Relaxed surfaces of ZnNi4O6 (Cmcm)

Miller indices refer to the conventional cell with roughly a = 2.9 Å, b = 9.8 Å, c = 14.9 Å. A slab's termination, or an adsorbate's site, needn't be the most stable one. Unless it was free, the lattice is the bulk crystal's, which may come from another functional.

A (001) slab (8 Ni, 12 O and 2 Zn atoms, net moment 2.1 μB), relaxed in r2SCAN with the first 11 atoms held:
22
Lattice="2.8657 0 0 1.4328 4.7751 0 0 0 27.3014" pbc="T T F"
O 2.866 1.896 5.719
Zn 1.433 3.096 6.065
O 2.866 4.314 6.995
Ni 2.866 0.915 7.357
O 1.433 2.095 8.299
Ni 2.866 3.481 8.753
O 0 0 9.407
Ni 1.433 1.307 10.056
O 2.866 2.651 10.495
Ni 1.433 3.881 11.411
O 1.433 0.474 11.727
Zn 2.866 1.518 13.088
O 1.433 2.93 13.073
O 1.433 0.466 14.399
Ni 1.433 3.86 14.753
O 2.866 2.615 15.624
Ni 1.433 1.305 16.066
O 1.433 4.774 16.68
Ni 2.866 3.506 17.458
O 1.433 2.02 17.88
Ni 2.866 0.879 18.564
O 2.866 4.577 19.073

A (001) slab (8 Ni, 12 O and 2 Zn atoms, net moment 2.3 μB), relaxed in r2SCAN with the first 11 atoms held:
22
Lattice="2.8657 0 0 1.4328 4.7751 0 0 0 27.3014" pbc="T T F"
O 2.866 4.599 5.724
Ni 2.866 0.901 6.232
O 1.433 2.042 6.917
Ni 2.866 3.528 7.343
O 2.866 0.023 8.113
Ni 1.433 1.325 8.726
O 2.866 2.632 9.174
Ni 1.433 3.881 10.063
O 1.433 0.474 10.379
Zn 2.866 1.514 11.727
O 1.433 2.92 11.727
O 1.433 0.461 13.077
Ni 1.433 3.861 13.395
O 2.866 2.611 14.251
Ni 1.433 1.291 14.738
O 2.866 0.012 15.382
Ni 2.866 3.468 16.022
O 1.433 2.084 16.481
Ni 2.866 0.911 17.431
O 2.866 4.311 17.797
Zn 1.433 3.102 18.711
O 2.866 1.898 19.061

A (001) slab with H2O added as an adsorbate (2 H, 24 Ni, 37 O and 6 Zn atoms, net moment 6.6 μB), relaxed in r2SCAN with the first 33 atoms held:
69
Lattice="4.2985 4.7751 0 -4.2985 4.7751 0 0 0 27.3014" pbc="T T F"
O -2.866 4.599 5.724
O 0 4.599 5.724
O 2.866 4.599 5.724
Ni 0 0.901 6.232
Ni -1.433 5.677 6.232
Ni 1.433 5.677 6.232
O -1.433 2.042 6.917
O 1.433 2.042 6.917
O 0 6.817 6.917
Ni -2.866 3.528 7.343
Ni 0 3.528 7.343
Ni 2.866 3.528 7.343
O 0 0.023 8.113
O -1.433 4.799 8.113
O 1.433 4.799 8.113
Ni -2.866 6.1 8.726
Ni 0 6.1 8.726
Ni 2.866 6.1 8.726
O 0 2.632 9.174
O -1.433 7.407 9.174
O 1.433 7.407 9.174
Ni -1.433 3.881 10.063
Ni 1.433 3.881 10.063
Ni 0 8.656 10.063
O -2.866 5.249 10.379
O 0 5.249 10.379
O 2.866 5.249 10.379
Zn 0 1.514 11.727
O -1.433 2.92 11.727
O 1.433 2.92 11.727
Zn -1.433 6.289 11.727
Zn 1.433 6.289 11.727
O 0 7.695 11.727
O -2.862 5.239 13.077
O 0 5.242 13.076
O 2.869 5.242 13.075
Ni -1.433 3.861 13.391
Ni 1.432 3.875 13.397
Ni 0.009 8.641 13.393
O 0.022 2.629 14.275
O 1.431 7.342 14.253
O -1.438 7.441 14.292
Ni -2.862 6.071 14.74
Ni 0 6.071 14.742
Ni 2.87 6.069 14.739
O 1.443 4.746 15.406
O -1.418 4.809 15.355
O 4.27 4.782 15.376
Ni -2.86 3.471 16.04
Ni 0.003 3.464 16.036
Ni 2.866 3.467 16.021
O -1.419 2.089 16.484
O 1.449 2.094 16.471
O -0.02 6.876 16.49
Ni 0.015 0.914 17.43
Ni 1.434 5.629 17.382
Ni -1.444 5.692 17.45
O 2.893 4.306 17.704
O -0.027 4.318 17.759
O -2.867 4.301 17.854
Zn -1.428 3.083 18.688
Zn -0.008 7.849 18.669
O -0.021 1.864 19.078
Zn 1.409 3.127 19.094
O 1.432 6.629 19.069
O -1.435 6.67 19.083
H 1.432 5.533 19.93
O 1.429 4.588 20.44
H 2.181 4.592 21.037

A (001) slab (24 Ni, 36 O and 6 Zn atoms, net moment 6.7 μB), relaxed in r2SCAN with the first 33 atoms held:
66
Lattice="4.2985 4.7751 0 -4.2985 4.7751 0 0 0 27.3014" pbc="T T F"
O -2.866 4.599 5.724
O 0 4.599 5.724
O 2.866 4.599 5.724
Ni 0 0.901 6.232
Ni -1.433 5.677 6.232
Ni 1.433 5.677 6.232
O -1.433 2.042 6.917
O 1.433 2.042 6.917
O 0 6.817 6.917
Ni -2.866 3.528 7.343
Ni 0 3.528 7.343
Ni 2.866 3.528 7.343
O 0 0.023 8.113
O -1.433 4.799 8.113
O 1.433 4.799 8.113
Ni -2.866 6.1 8.726
Ni 0 6.1 8.726
Ni 2.866 6.1 8.726
O 0 2.632 9.174
O -1.433 7.407 9.174
O 1.433 7.407 9.174
Ni -1.433 3.881 10.063
Ni 1.433 3.881 10.063
Ni 0 8.656 10.063
O -2.866 5.249 10.379
O 0 5.249 10.379
O 2.866 5.249 10.379
Zn 0 1.514 11.727
O -1.433 2.92 11.727
O 1.433 2.92 11.727
Zn -1.433 6.289 11.727
Zn 1.433 6.289 11.727
O 0 7.695 11.727
O -2.866 5.237 13.078
O -0.006 5.238 13.078
O 2.863 5.239 13.075
Ni -1.435 3.857 13.391
Ni 1.425 3.867 13.397
Ni 0.004 8.642 13.396
O 0.014 2.59 14.25
O 1.422 7.361 14.249
O -1.432 7.438 14.28
Ni -2.867 6.07 14.741
Ni -0.003 6.07 14.741
Ni 2.863 6.065 14.737
O -1.439 4.819 15.361
O 1.444 4.767 15.396
O 4.273 4.769 15.395
Ni -2.865 3.469 16.032
Ni -0.007 3.469 16.031
Ni 2.863 3.469 16.015
O -1.434 2.078 16.477
O 1.449 2.094 16.487
O -0.019 6.867 16.487
Ni -0.005 0.905 17.424
Ni -1.436 5.694 17.445
Ni 1.431 5.679 17.423
O 2.863 4.297 17.734
O -2.871 4.313 17.829
O -0.002 4.313 17.825
Zn -1.436 3.107 18.713
Zn 1.415 3.09 18.718
Zn 0.012 7.866 18.718
O -0.022 1.877 19.057
O 1.449 6.649 19.055
O -1.435 6.703 19.083

A (001) slab with NH3 added as an adsorbate (3 H, 1 N, 24 Ni, 36 O and 6 Zn atoms, net moment 6.6 μB), relaxed in r2SCAN with the first 33 atoms held:
70
Lattice="4.2985 4.7751 0 -4.2985 4.7751 0 0 0 27.3014" pbc="T T F"
O -2.866 4.599 5.724
O 0 4.599 5.724
O 2.866 4.599 5.724
Ni 0 0.901 6.232
Ni -1.433 5.677 6.232
Ni 1.433 5.677 6.232
O -1.433 2.042 6.917
O 1.433 2.042 6.917
O 0 6.817 6.917
Ni -2.866 3.528 7.343
Ni 0 3.528 7.343
Ni 2.866 3.528 7.343
O 0 0.023 8.113
O -1.433 4.799 8.113
O 1.433 4.799 8.113
Ni -2.866 6.1 8.726
Ni 0 6.1 8.726
Ni 2.866 6.1 8.726
O 0 2.632 9.174
O -1.433 7.407 9.174
O 1.433 7.407 9.174
Ni -1.433 3.881 10.063
Ni 1.433 3.881 10.063
Ni 0 8.656 10.063
O -2.866 5.249 10.379
O 0 5.249 10.379
O 2.866 5.249 10.379
Zn 0 1.514 11.727
O -1.433 2.92 11.727
O 1.433 2.92 11.727
Zn -1.433 6.289 11.727
Zn 1.433 6.289 11.727
O 0 7.695 11.727
O -2.866 5.237 13.075
O 0 5.239 13.075
O 2.866 5.239 13.075
Ni -1.434 3.862 13.393
Ni 1.433 3.869 13.396
Ni 0.001 8.637 13.393
O 0.008 2.633 14.274
O -1.441 7.409 14.274
O 1.433 7.36 14.25
Ni -2.866 6.068 14.737
Ni -0.001 6.066 14.739
Ni 2.867 6.066 14.739
O -1.419 4.784 15.364
O 1.433 4.764 15.396
O 4.285 4.784 15.364
Ni -2.866 3.466 16.019
Ni 0.006 3.463 16.031
Ni 2.86 3.463 16.031
O -1.425 2.086 16.488
O 1.433 2.091 16.467
O -0.007 6.861 16.488
Ni 0.013 0.911 17.434
Ni 1.433 5.629 17.407
Ni -1.445 5.686 17.434
O -2.866 4.314 17.793
O -0.028 4.306 17.758
O 2.894 4.306 17.758
Zn -1.415 3.074 18.64
Zn -0.018 7.849 18.64
O -0.016 1.851 19.088
Zn 1.433 3.099 19.121
O -1.417 6.626 19.088
O 1.433 6.684 19.061
H 1.433 5.421 20.112
N 1.433 4.483 20.596
H 0.616 4.438 21.193
H 2.25 4.438 21.193

A (001) slab with NH3 added as an adsorbate (3 H, 1 N, 24 Ni, 36 O and 6 Zn atoms, net moment 6.2 μB), relaxed in r2SCAN with the first 33 atoms held:
70
Lattice="4.2985 4.7751 0 -4.2985 4.7751 0 0 0 27.3014" pbc="T T F"
O 0 1.896 5.719
O -1.433 6.671 5.719
O 1.433 6.671 5.719
Zn -1.433 3.096 6.065
Zn 1.433 3.096 6.065
Zn 0 7.872 6.065
O -2.866 4.314 6.995
O 0 4.314 6.995
O 2.866 4.314 6.995
Ni 0 0.915 7.357
Ni -1.433 5.69 7.357
Ni 1.433 5.69 7.357
O -1.433 2.095 8.299
O 1.433 2.095 8.299
O 0 6.87 8.299
Ni -2.866 3.481 8.753
Ni 0 3.481 8.753
Ni 2.866 3.481 8.753
O 0 0 9.407
O -1.433 4.775 9.407
O 1.433 4.775 9.407
Ni -2.866 6.082 10.056
Ni 0 6.082 10.056
Ni 2.866 6.082 10.056
O 0 2.651 10.495
O -1.433 7.426 10.495
O 1.433 7.426 10.495
Ni -1.433 3.881 11.411
Ni 1.433 3.881 11.411
Ni 0 8.656 11.411
O -2.866 5.249 11.727
O 0 5.249 11.727
O 2.866 5.249 11.727
Zn 0.011 1.517 13.085
O -1.424 2.93 13.07
O 1.441 2.931 13.073
Zn -1.424 6.295 13.104
Zn 1.44 6.292 13.086
O 0.01 7.706 13.073
O -2.848 5.239 14.407
O 0.01 5.24 14.406
O 2.879 5.242 14.4
Ni -1.42 3.856 14.751
Ni 1.445 3.856 14.754
Ni 0.013 8.631 14.754
O 0.017 2.596 15.619
O -1.421 7.384 15.602
O 1.44 7.371 15.619
Ni -2.852 6.07 16.07
Ni 0.011 6.07 16.07
Ni 2.878 6.075 16.059
O -1.421 4.791 16.687
O 1.46 4.759 16.663
O -0.002 9.534 16.662
Ni 2.878 3.475 17.432
Ni -2.857 3.504 17.458
Ni 0.016 3.504 17.459
O 1.4 2.025 17.847
O 0.056 6.801 17.847
O -1.421 2.013 17.861
Ni 0.002 0.863 18.54
Ni 1.455 5.638 18.541
Ni -1.42 5.693 18.718
O -2.934 4.539 19.082
O 0.092 4.539 19.084
O 2.878 4.565 19.085
H -1.419 7.781 20.202
N -1.42 6.781 20.443
H -2.24 6.579 21.002
H -0.602 6.578 21.004

A (001) slab with NH3 added as an adsorbate (3 H, 1 N, 24 Ni, 36 O and 6 Zn atoms, net moment 6.6 μB), relaxed in r2SCAN with the first 33 atoms held:
70
Lattice="4.2985 4.7751 0 -4.2985 4.7751 0 0 0 27.3014" pbc="T T F"
O -2.866 4.599 5.724
O 0 4.599 5.724
O 2.866 4.599 5.724
Ni 0 0.901 6.232
Ni -1.433 5.677 6.232
Ni 1.433 5.677 6.232
O -1.433 2.042 6.917
O 1.433 2.042 6.917
O 0 6.817 6.917
Ni -2.866 3.528 7.343
Ni 0 3.528 7.343
Ni 2.866 3.528 7.343
O 0 0.023 8.113
O -1.433 4.799 8.113
O 1.433 4.799 8.113
Ni -2.866 6.1 8.726
Ni 0 6.1 8.726
Ni 2.866 6.1 8.726
O 0 2.632 9.174
O -1.433 7.407 9.174
O 1.433 7.407 9.174
Ni -1.433 3.881 10.063
Ni 1.433 3.881 10.063
Ni 0 8.656 10.063
O -2.866 5.249 10.379
O 0 5.249 10.379
O 2.866 5.249 10.379
Zn 0 1.514 11.727
O -1.433 2.92 11.727
O 1.433 2.92 11.727
Zn -1.433 6.289 11.727
Zn 1.433 6.289 11.727
O 0 7.695 11.727
O -2.859 5.24 13.077
O 0.006 5.241 13.076
O 2.874 5.241 13.076
Ni -1.433 3.867 13.393
Ni 1.441 3.874 13.397
Ni 0.006 8.637 13.389
O 0.008 2.667 14.294
O 1.439 7.347 14.251
O -1.451 7.401 14.277
Ni -2.862 6.073 14.741
Ni 0.005 6.067 14.74
Ni 2.872 6.07 14.742
O 0 0.035 15.351
O -1.392 4.778 15.381
O 1.436 4.752 15.41
Ni -2.863 3.47 16.028
Ni 0.01 3.467 16.028
Ni 2.867 3.464 16.036
O -1.411 2.096 16.494
O 1.42 2.1 16.473
O -0.007 6.863 16.488
Ni 0.017 0.914 17.441
Ni 1.439 5.625 17.407
Ni -1.439 5.686 17.43
O -0.017 4.294 17.727
O -2.856 4.318 17.817
O 2.906 4.313 17.761
Zn -1.419 3.071 18.645
Zn -0.012 7.855 18.645
O -0.022 1.858 19.102
Zn 1.441 3.079 19.145
O -1.402 6.622 19.09
O 1.428 6.67 19.057
H 1.424 5.42 20.108
N 1.433 4.485 20.6
H 0.62 4.438 21.202
H 2.254 4.453 21.192
